Relaxed structures: P63/mmc Ru(10-10) on I4/mmm K2MgH4(001)

4 cells of Ru(10-10) on 3 of K2MgH4(001), with [1-210] along [1-10]; the film is strained by +4.4% and −0.9% in the plane and −1.0% along its normal. The learned potential PET-MAD placed the film on the substrate, for up to three pairs of terminations. DFT then relaxed up to 6 Å on each side of the interface, with the rest of the substrate held and the rest of the film rigid, and the same atoms of each slab alone.

The interface (H36K18Mg9Ru40), relaxed in r2SCAN+rVV10:
103
Lattice="3.9862 3.9862 0 -7.9723 3.9862 0 0 0 43.2" pbc="T T F"
H -3.993 3.982 6.623
H -0.007 3.982 6.623
H 3.979 3.982 6.623
K -1.996 1.988 6.659
K -5.982 5.974 6.659
K -1.996 5.974 6.659
Mg -0.001 0 8.598
H -3.983 1.993 8.617
H 0.003 1.993 8.617
H -5.982 3.99 8.613
Mg -3.987 3.986 8.598
H -1.995 3.99 8.613
Mg -0.001 3.986 8.598
H 1.991 3.99 8.613
H -3.983 5.979 8.617
K -1.999 1.989 10.534
K 1.987 1.989 10.534
K -1.999 5.975 10.534
H -3.989 3.985 10.601
H -0.003 3.985 10.601
H 3.983 3.985 10.601
H -1.993 1.993 13.303
H 1.993 1.993 13.303
H -1.993 5.979 13.303
K 0 0 13.353
K -3.986 3.986 13.353
K 0 3.986 13.353
H -3.986 1.993 15.302
Mg -1.993 1.993 15.302
H 0 1.993 15.302
Mg 1.993 1.993 15.302
H -5.979 3.986 15.302
H -1.993 3.986 15.302
H 1.993 3.986 15.302
H -3.986 5.979 15.302
Mg -1.993 5.979 15.302
K 0 0 17.251
H -1.993 1.993 17.301
H 1.993 1.993 17.301
K -3.986 3.986 17.251
K 0 3.986 17.251
H -1.993 5.979 17.301
H -0.012 3.994 20.046
H -4.061 4.059 19.955
H -3.934 7.918 19.973
K -1.996 1.994 20.109
K 1.954 2.03 20.084
K -1.982 5.966 20.068
Mg -3.992 3.989 21.878
Mg -3.986 7.969 21.901
H 0.012 1.929 21.995
H -4.022 2.075 21.959
H -2.078 4.019 21.96
H 2.053 3.972 21.994
H -5.982 3.998 22.148
Mg -0.04 4.024 22.055
H -4 5.979 22.147
H -0.043 4.025 23.859
K 1.88 2.102 24.126
K -1.892 1.889 24.233
K -2.034 6.017 24.248
H -0.048 0.026 24.971
H -3.618 3.615 25.147
Ru -0.147 0.117 26.724
Ru -3.264 3.235 26.788
Ru 1.781 2.168 26.946
Ru -1.076 5.023 26.909
Ru -0.751 2.56 27.532
Ru -5.701 3.605 27.524
Ru 1.389 4.697 27.531
Ru -3.642 5.67 27.528
Ru 0.81 1.147 29.071
Ru -4.18 2.129 29.068
Ru 2.804 3.137 29.074
Ru -2.167 4.147 29.071
Ru -1.68 1.644 29.799
Ru 0.313 3.636 29.776
Ru -4.659 4.617 29.773
Ru -2.684 6.638 29.775
Ru -0.185 0.15 31.394
Ru 1.813 2.139 31.382
Ru -3.173 3.136 31.391
Ru -1.184 5.133 31.382
Ru -0.682 2.639 32.11
Ru -5.664 3.636 32.11
Ru 1.311 4.632 32.11
Ru -3.671 5.629 32.11
Ru 0.812 1.143 33.699
Ru -4.171 2.139 33.699
Ru 2.805 3.136 33.699
Ru -2.178 4.132 33.699
Ru -1.678 1.64 34.442
Ru 0.315 3.633 34.442
Ru -4.668 4.629 34.442
Ru -2.675 6.622 34.442
Ru -0.184 0.145 35.974
Ru 1.809 2.138 35.974
Ru -3.173 3.135 35.974
Ru -1.18 5.128 35.974
Ru -0.682 2.64 36.603
Ru -5.665 3.636 36.603
Ru 1.311 4.633 36.603
Ru -3.672 5.629 36.603

The strained slab of P63/mmc Ru(10-10) alone (Ru40), relaxed in r2SCAN+rVV10:
40
Lattice="3.9862 3.9862 0 -7.9723 3.9862 0 0 0 23.04" pbc="T T F"
Ru -0.185 0.149 6.649
Ru 1.808 2.142 6.649
Ru -3.175 3.139 6.649
Ru -1.182 5.132 6.649
Ru -0.684 2.639 7.305
Ru -5.666 3.636 7.305
Ru 1.31 4.632 7.305
Ru -3.673 5.629 7.305
Ru 0.811 1.145 8.827
Ru -4.171 2.141 8.827
Ru 2.805 3.138 8.827
Ru -2.178 4.134 8.827
Ru -1.68 1.643 9.562
Ru 0.313 3.636 9.562
Ru -4.67 4.633 9.562
Ru -2.676 6.626 9.562
Ru -0.184 0.149 11.158
Ru 1.809 2.142 11.158
Ru -3.174 3.139 11.158
Ru -1.181 5.132 11.158
Ru -0.683 2.641 11.879
Ru -5.665 3.637 11.879
Ru 1.31 4.634 11.879
Ru -3.672 5.63 11.879
Ru 0.811 1.144 13.469
Ru -4.171 2.141 13.469
Ru 2.804 3.137 13.469
Ru -2.178 4.134 13.469
Ru -1.679 1.641 14.212
Ru 0.314 3.634 14.212
Ru -4.669 4.631 14.212
Ru -2.676 6.624 14.212
Ru -0.185 0.147 15.744
Ru 1.808 2.14 15.744
Ru -3.174 3.136 15.744
Ru -1.181 5.13 15.744
Ru -0.683 2.641 16.373
Ru -5.666 3.638 16.373
Ru 1.31 4.634 16.373
Ru -3.673 5.631 16.373
